Relaxed structures from a DFT study of these cases:
- the reaction MoO2Cl2 → MoO2Cl* + Cl* at a full inhibitor layer of butylphosphonic acid (bound by BuPO3H2 + OH* → PC4H10O3* + H2O; 3.3 per nm²), less one molecule per cell, on amorphous HfO2 with 6.7 OH per nm²
- MoO2Cl2 adsorbed on a full inhibitor layer of butylphosphonic acid (bound by BuPO3H2 + OH* → PC4H10O3* + H2O; 3.3 per nm²), less one molecule per cell, on amorphous HfO2 with 6.7 OH per nm²
- the reaction O-H* + MoO2Cl2 → O-MoO2Cl* + HCl at a full inhibitor layer of butylphosphonic acid (bound by BuPO3H2 + OH* → PC4H10O3* + H2O; 3.3 per nm²) on amorphous HfO2 with 6.7 OH per nm²
- the reaction [C4H9O3P]H* + MoO2Cl2 → [C4H9O3P]MoOCl2(OH)* at a full inhibitor layer of butylphosphonic acid (bound by BuPO3H2 + OH* → PC4H10O3* + H2O; 3.3 per nm²), less one molecule per cell, on amorphous HfO2 with 6.7 OH per nm²
- the reaction O-H* + MoO2Cl2 → O-MoO2Cl* + HCl at a full inhibitor layer of butylphosphonic acid (bound by BuPO3H2 + OH* → PC4H10O3* + H2O; 3.3 per nm²), less one molecule per cell, on amorphous HfO2 with 6.7 OH per nm²
- the reaction [C4H9O3P]H* + MoO2Cl2 → [C4H9O3P]MoO2Cl* + HCl at a full inhibitor layer of butylphosphonic acid (bound by BuPO3H2 + OH* → PC4H10O3* + H2O; 3.3 per nm²) on amorphous HfO2 with 6.7 OH per nm²
- the reaction MoO2Cl2 → MoO2Cl* + Cl* at a full inhibitor layer of butylphosphonic acid (bound by BuPO3H2 + OH* → PC4H10O3* + H2O; 3.3 per nm²) on amorphous HfO2 with 6.7 OH per nm²
- MoO2Cl2 adsorbed on a full inhibitor layer of butylphosphonic acid (bound by BuPO3H2 + OH* → PC4H10O3* + H2O; 3.3 per nm²) on amorphous HfO2 with 6.7 OH per nm²

They can include metastable forms and reference structures, such as a clean host or a free molecule. Learned potentials proposed many of the starting structures, and made any amorphous part.

A slab (C12Cl2H41Hf28MoO71P3), relaxed in r2SCAN+rVV10 with the first 49 atoms held:
158
Lattice="11.0452 0 0 -0.3012 10.8186 0 0 0 32.5" pbc="T T F"
H 3.936 6.808 6
O 4.147 7.473 6.655
H 0.503 1.544 7.021
H 2.618 3.776 7.005
O 1.034 0.885 7.479
O 1.971 3.436 7.627
H 6.892 8.544 7.691
O 1.544 9.102 7.869
O 9.528 8.735 8.066
Hf 3.057 7.979 8.209
H 4.377 10.627 8.22
O 2.018 6.307 8.3
O 4.565 9.685 8.312
O 6.901 8.257 8.61
Hf -0.088 9.996 8.559
O 10.165 4.413 8.75
Hf 2.333 1.742 8.914
O 4.261 1.958 8.916
Hf 1.026 4.792 8.981
H 6.879 6.044 8.958
O 9.872 0.572 9.287
O 6.962 5.309 9.578
O 7.571 2.533 9.751
Hf 8.725 8.243 9.782
O 1.72 0.124 9.932
Hf 5.617 9.168 10.042
O 1.548 3.061 10.13
Hf 8.717 4.309 10.109
O 3.958 7.954 10.117
Hf 5.618 2.347 10.356
O 9.403 6.454 10.389
O 10.53 9.066 10.431
O 5.564 0.263 10.567
Hf 8.797 1.012 10.78
O 7.66 9.826 10.836
O 0.983 5.385 10.872
O 5.046 4.194 10.951
O 6.887 7.56 10.973
O 9.74 2.813 11.216
Hf 6.206 5.764 11.69
O 1.466 8.172 11.661
Hf 0.733 10.249 11.7
Hf -0.152 6.857 11.828
Hf 0.517 3.438 11.92
O 7.726 4.499 11.956
O 4.279 2.079 12.061
O 6.846 1.814 12.203
Hf 3.387 7.977 12.179
O 5.192 9.052 12.168
O 9.944 0.171 12.262
O 0.981 1.461 12.321
O 4.212 6.103 12.371
O 10.33 5.029 12.627
O 2.808 10.138 12.557
Hf 5.183 0.305 12.669
Hf 4.022 3.997 12.749
O 9.405 8.097 12.777
Hf 7.396 8.698 12.75
O 2.126 3.822 13.163
O 6.82 6.843 13.397
O 6.699 10.457 13.524
Hf 7.439 3.092 13.642
O 0.43 9.878 13.688
O 5.643 4.151 13.923
O 0.398 6.853 13.922
Hf 10.8 1.048 13.98
O -0.004 3.126 14.206
O 3.073 8.045 14.245
O 8.86 1.758 14.251
O 4.37 0.258 14.529
O 8.257 4.765 14.595
Hf 10.242 5.085 14.636
Hf 10.158 8.56 14.734
Hf 2.234 10.077 14.695
H 4.786 7.006 14.898
O 7.918 8.72 14.869
O 1.627 1.133 15.022
O 6.525 1.831 15.105
O 3.221 5.154 15.062
Hf 7.929 0.158 15.199
Hf 1.865 3.319 15.225
Hf 7.465 6.62 15.329
Hf 1.919 6.825 15.431
O 9.632 10.502 15.354
O 3.812 2.776 15.515
O 5.345 6.609 15.582
O 9.504 6.799 15.633
O 0.851 5.084 15.808
O 0.935 8.626 15.793
Hf 4.936 4.532 16.008
Hf 4.927 1.213 16.243
H 5.769 9.555 16.614
O 6.115 10.457 16.596
O 9.696 3.62 16.701
O 6.855 5.14 16.705
O 3.209 10.13 16.655
H 8.81 2.393 16.814
H 7.464 4.429 16.93
O 8.42 1.484 17.128
O 1.075 2.865 17.167
O 5.661 2.91 17.304
O 7.245 7.646 17.347
O 2.551 7.008 17.402
H 7.61 8.502 17.594
P 10.804 3.368 17.73
O 4.133 5.11 17.795
H 6.35 7.532 17.786
H 0.91 9.571 18.099
P 3.014 10.533 18.147
H 1.106 0.513 18.183
O 3.924 1.121 18.167
H 5.254 3.001 18.174
H 0.594 5.483 18.254
P 3.693 6.493 18.301
H 9.069 5.627 18.428
O 4.841 7.502 18.374
O 8.986 10.192 18.611
C 1.298 10.456 18.617
O 10.271 2.208 18.691
C -0.025 4.772 18.808
H 4.285 8.733 18.752
Mo 8.834 0.955 18.897
O 3.794 9.603 19.097
H 10.449 7.456 19.249
C 9.727 5.438 19.281
Cl 6.674 0.911 19.532
H 0.564 4.414 19.659
H 5.686 4.98 19.804
H 7.97 7.478 19.869
H 9.188 4.767 19.962
H 2.395 5.409 19.951
C 3.089 6.252 19.974
C 10.014 6.765 19.982
C 1.099 10.361 20.132
H 2.514 7.142 20.247
H 0.04 10.174 20.336
H 4.455 3.919 20.463
H 1.643 9.488 20.506
H 2.894 1.012 20.639
H 1.26 1.64 20.559
C 8.769 7.378 20.607
C 5.088 4.784 20.7
H 10.779 6.614 20.753
C 1.854 0.782 20.894
C 4.204 5.995 20.998
H 8.974 8.368 21.02
Cl 9.378 1.182 21.146
H 4.831 6.888 21.077
H 8.392 6.749 21.416
H 6.668 3.61 21.625
C 6.009 4.447 21.864
H 3.733 5.857 21.977
H 6.637 5.302 22.124
C 1.725 0.604 22.399
H 0.698 0.356 22.678
H 2.068 10.613 22.75
H 5.437 4.176 22.755
H 2.007 1.51 22.938
